Relaxed structures: I4/mcm Mo2B(001) on Im-3m Fe(100)

1 cell of Mo2B(001) on 4 of Fe(100), with [100] along [001]; the film is strained by +3.2% and +3.2% in the plane and −2.5% along its normal. The learned potential PET-MAD placed the film on the substrate, for up to three pairs of terminations. DFT then relaxed up to 6 Å on each side of the interface, with the rest of the substrate held and the rest of the film rigid, and the same atoms of each slab alone.

The interface (10 B, 36 Fe and 20 Mo atoms), relaxed in r2SCAN+rVV10:
66
Lattice="5.7099 0 0 0 5.7099 0 0 0 36" pbc="T T F"
Fe 0 0 6.514
Fe 2.855 0 6.514
Fe 0 2.855 6.514
Fe 2.855 2.855 6.514
Fe 1.427 1.427 7.941
Fe 4.282 1.427 7.941
Fe 1.427 4.282 7.941
Fe 4.282 4.282 7.941
Fe 0 0 9.369
Fe 2.855 0 9.369
Fe 0 2.855 9.369
Fe 2.855 2.855 9.369
Fe 1.427 1.427 10.796
Fe 4.282 1.427 10.796
Fe 1.427 4.282 10.796
Fe 4.282 4.282 10.796
Fe 0 0 12.224
Fe 2.855 0 12.224
Fe 0 2.855 12.224
Fe 2.855 2.855 12.224
Fe 1.429 1.429 13.646
Fe 4.285 1.426 13.646
Fe 1.426 4.283 13.646
Fe 4.281 4.28 13.646
Fe 0 0 15.073
Fe 2.855 0 15.067
Fe 0 2.855 15.077
Fe 2.855 2.855 15.073
Fe 1.441 1.444 16.503
Fe 4.3 1.414 16.503
Fe 1.41 4.295 16.503
Fe 4.27 4.265 16.503
Fe 0 -0.001 17.838
Fe 2.855 2.854 17.838
Fe 2.855 5.709 17.945
Fe 0 2.854 18.007
Mo 4.572 1.088 19.643
Mo 1.766 1.716 19.643
Mo 3.944 3.991 19.643
Mo 1.138 4.62 19.643
B 0 2.854 20.717
B 2.855 5.708 20.973
Mo 0.915 0.983 21.954
Mo 3.839 1.938 21.954
Mo 1.871 3.768 21.954
Mo 4.795 4.724 21.954
B 2.855 5.708 22.933
B 0 2.853 23.265
Mo 4.7 0.935 24.267
Mo 1.918 1.843 24.267
Mo 3.791 3.863 24.266
Mo 1.01 4.772 24.266
B 0 2.853 25.267
B 2.856 5.708 25.612
Mo 0.94 0.992 26.581
Mo 3.849 1.914 26.58
Mo 1.859 3.795 26.58
Mo 4.769 4.713 26.58
B 2.855 5.708 27.615
B 0.001 2.853 27.721
Mo 4.738 0.976 28.855
Mo 1.876 1.881 28.854
Mo 3.833 3.826 28.854
Mo 0.974 4.729 28.856
B 0 2.851 29.512
B 2.854 5.708 29.451

The strained slab of I4/mcm Mo2B(001) alone (10 B and 20 Mo atoms), relaxed in r2SCAN+rVV10:
30
Lattice="5.7099 0 0 0 5.7099 0 0 0 23.04" pbc="T T F"
Mo 4.628 0.904 6.635
Mo 1.947 1.77 6.634
Mo 3.76 3.933 6.635
Mo 1.08 4.801 6.634
B 5.708 2.853 7.36
B 2.854 5.707 7.888
Mo 0.951 1.032 8.821
Mo 3.888 1.901 8.822
Mo 1.82 3.804 8.82
Mo 4.757 4.674 8.821
B 2.854 5.707 9.851
B 5.709 2.852 10.182
Mo 4.705 0.928 11.163
Mo 1.923 1.848 11.163
Mo 3.785 3.856 11.162
Mo 1.003 4.776 11.162
B 0 2.852 12.155
B 2.855 5.708 12.5
Mo 0.939 0.991 13.468
Mo 3.848 1.913 13.467
Mo 1.859 3.794 13.468
Mo 4.768 4.712 13.467
B 2.855 5.707 14.502
B 0.001 2.852 14.608
Mo 4.738 0.975 15.742
Mo 1.875 1.88 15.742
Mo 3.833 3.825 15.742
Mo 0.974 4.728 15.743
B 2.854 5.707 16.338
B 0 2.85 16.4

The interface (10 B, 36 Fe and 20 Mo atoms), relaxed in r2SCAN+rVV10:
66
Lattice="5.7099 0 0 0 5.7099 0 0 0 38.4" pbc="T T F"
Fe 0 0 7.625
Fe 2.855 0 7.625
Fe 0 2.855 7.625
Fe 2.855 2.855 7.625
Fe 1.427 1.427 9.053
Fe 4.282 1.427 9.053
Fe 1.427 4.282 9.053
Fe 4.282 4.282 9.053
Fe 0 0 10.48
Fe 2.855 0 10.48
Fe 0 2.855 10.48
Fe 2.855 2.855 10.48
Fe 1.427 1.427 11.908
Fe 4.282 1.427 11.908
Fe 1.427 4.282 11.908
Fe 4.282 4.282 11.908
Fe 0 0 13.335
Fe 2.855 0 13.335
Fe 0 2.855 13.335
Fe 2.855 2.855 13.335
Fe 1.429 1.427 14.757
Fe 4.287 1.426 14.759
Fe 1.43 4.28 14.757
Fe 4.287 4.28 14.757
Fe 0.013 0.001 16.185
Fe 0.014 2.852 16.188
Fe 2.854 2.855 16.179
Fe 2.859 5.704 16.18
Fe 1.454 1.432 17.626
Fe 4.303 1.414 17.596
Fe 1.413 4.296 17.615
Fe 4.292 4.258 17.6
Fe 5.651 0.028 19.005
Fe 2.903 2.862 18.965
Fe 2.929 5.679 19.018
Fe 5.696 2.815 19.087
Mo 1.289 4.569 20.606
Mo 1.855 1.534 20.714
Mo 3.956 3.895 20.939
Mo 4.489 0.991 21.036
B 0.214 2.753 21.245
B 2.55 5.588 22.247
B 5.063 2.76 22.644
Mo 0.556 0.901 23.137
Mo 1.421 3.68 23.134
Mo 3.288 1.798 23.322
Mo 4.365 4.74 23.359
B 2.369 5.555 24.239
B 5.274 2.738 24.453
Mo 0.559 4.659 25.55
Mo 4.253 0.807 25.553
Mo 1.475 1.723 25.551
Mo 3.333 3.74 25.552
B 5.261 2.731 26.538
B 2.405 5.587 26.902
Mo 0.494 0.876 27.889
Mo 3.405 1.788 27.887
Mo 1.403 3.677 27.89
Mo 4.314 4.586 27.888
B 2.404 5.587 28.933
B 5.261 2.732 29.057
Mo 4.292 0.878 30.113
Mo 1.404 1.765 30.114
Mo 3.404 3.696 30.114
Mo 0.515 4.583 30.116
B 5.26 2.729 30.819

The strained slab of I4/mcm Mo2B(001) alone (10 B and 20 Mo atoms), relaxed in r2SCAN+rVV10:
30
Lattice="5.7099 0 0 0 5.7099 0 0 0 24" pbc="T T F"
B 5.3 2.707 6.705
Mo 4.313 0.852 7.442
Mo 1.447 1.721 7.442
Mo 3.444 3.694 7.442
Mo 0.577 4.563 7.442
B 5.3 2.707 8.515
B 2.445 5.562 8.648
Mo 0.548 0.868 9.672
Mo 3.461 1.749 9.673
Mo 1.43 3.665 9.672
Mo 4.342 4.546 9.673
B 2.446 5.562 10.674
B 5.3 2.707 11.017
Mo 4.293 0.782 11.998
Mo 1.515 1.698 11.996
Mo 3.373 3.715 11.997
Mo 0.6 4.634 11.994
B 5.301 2.706 12.982
B 2.445 5.562 13.347
Mo 0.534 0.851 14.334
Mo 3.445 1.763 14.331
Mo 1.443 3.652 14.334
Mo 4.354 4.561 14.333
B 2.444 5.562 15.378
B 5.301 2.707 15.501
Mo 4.332 0.853 16.558
Mo 1.444 1.74 16.558
Mo 3.444 3.671 16.559
Mo 0.555 4.558 16.56
B 5.3 2.704 17.263

The interface (10 B, 36 Fe and 20 Mo atoms), relaxed in r2SCAN+rVV10:
66
Lattice="5.7099 0 0 0 5.7099 0 0 0 35.84" pbc="T T F"
Fe 0 0 6.544
Fe 2.855 0 6.544
Fe 0 2.855 6.544
Fe 2.855 2.855 6.544
Fe 1.427 1.427 7.972
Fe 4.282 1.427 7.972
Fe 1.427 4.282 7.972
Fe 4.282 4.282 7.972
Fe 0 0 9.399
Fe 2.855 0 9.399
Fe 0 2.855 9.399
Fe 2.855 2.855 9.399
Fe 1.427 1.427 10.827
Fe 4.282 1.427 10.827
Fe 1.427 4.282 10.827
Fe 4.282 4.282 10.827
Fe 0 0 12.254
Fe 2.855 0 12.254
Fe 0 2.855 12.254
Fe 2.855 2.855 12.254
Fe 1.428 1.427 13.67
Fe 4.282 1.427 13.673
Fe 1.428 4.282 13.673
Fe 4.283 4.282 13.673
Fe 5.697 0.013 15.095
Fe 2.869 2.841 15.095
Fe 0.014 2.868 15.095
Fe 2.842 5.696 15.095
Fe 4.283 1.427 16.4
Fe 1.427 4.283 16.4
Fe 1.428 1.427 16.604
Fe 4.283 4.282 16.6
Fe 5.431 0.289 18.055
Fe 3.135 2.565 18.056
Fe 0.29 3.135 18.055
Fe 2.566 5.43 18.055
B 4.283 4.283 18.989
B 1.428 1.428 19.152
Mo 3.373 0.464 20.235
Mo 5.192 2.392 20.235
Mo 2.392 3.374 20.235
Mo 0.464 5.192 20.235
B 1.428 1.428 21.152
B 4.283 4.283 21.502
Mo 5.308 0.478 22.514
Mo 3.257 2.378 22.513
Mo 0.478 3.257 22.513
Mo 2.378 5.309 22.513
B 4.283 4.283 23.486
B 1.427 1.429 23.853
Mo 3.352 0.419 24.818
Mo 5.21 2.436 24.819
Mo 2.437 3.355 24.817
Mo 0.421 5.213 24.82
B 1.428 1.428 25.805
B 4.282 4.281 26.17
Mo 5.292 0.481 27.157
Mo 3.268 2.374 27.163
Mo 0.478 3.271 27.161
Mo 2.373 5.294 27.159
B 4.279 4.283 28.159
B 1.421 1.43 28.653
Mo 3.341 0.386 29.336
Mo 5.208 2.464 29.336
Mo 2.463 3.35 29.338
Mo 0.388 5.218 29.332

The strained slab of I4/mcm Mo2B(001) alone (10 B and 20 Mo atoms), relaxed in r2SCAN+rVV10:
30
Lattice="5.7099 0 0 0 5.7099 0 0 0 23.04" pbc="T T F"
B 1.425 1.43 6.609
B 4.281 4.285 6.659
Mo 3.298 0.447 7.295
Mo 5.263 2.413 7.295
Mo 2.408 3.303 7.295
Mo 0.442 5.268 7.295
B 1.426 1.43 8.433
B 4.281 4.285 8.54
Mo 5.295 0.468 9.583
Mo 3.267 2.392 9.582
Mo 0.463 3.271 9.583
Mo 2.388 5.299 9.583
B 4.281 4.285 10.578
B 1.425 1.431 10.903
Mo 3.35 0.421 11.884
Mo 5.208 2.438 11.885
Mo 2.435 3.357 11.883
Mo 0.419 5.215 11.886
B 1.426 1.43 12.871
B 4.28 4.283 13.237
Mo 5.29 0.483 14.223
Mo 3.266 2.376 14.229
Mo 0.476 3.273 14.227
Mo 2.371 5.296 14.225
B 4.277 4.285 15.225
B 1.419 1.432 15.719
Mo 3.339 0.388 16.402
Mo 5.206 2.466 16.402
Mo 2.461 3.352 16.404
Mo 0.386 5.22 16.398
